Relaxed crystal structures

CdGaON (Pmn21), relaxed in r2SCAN:
{"group": "Pmn2_1", "cell": {"a": 3.28, "b": 6.09, "c": 5.351}, "sites": [["Ga", "2a", 0, 0.0737, 0], ["N", "2a", 0, 0.05, 0.3614], ["Cd", "2a", 0, 0.3905, 0.4932], ["O", "2a", 0, 0.3777, 0.9164]]}
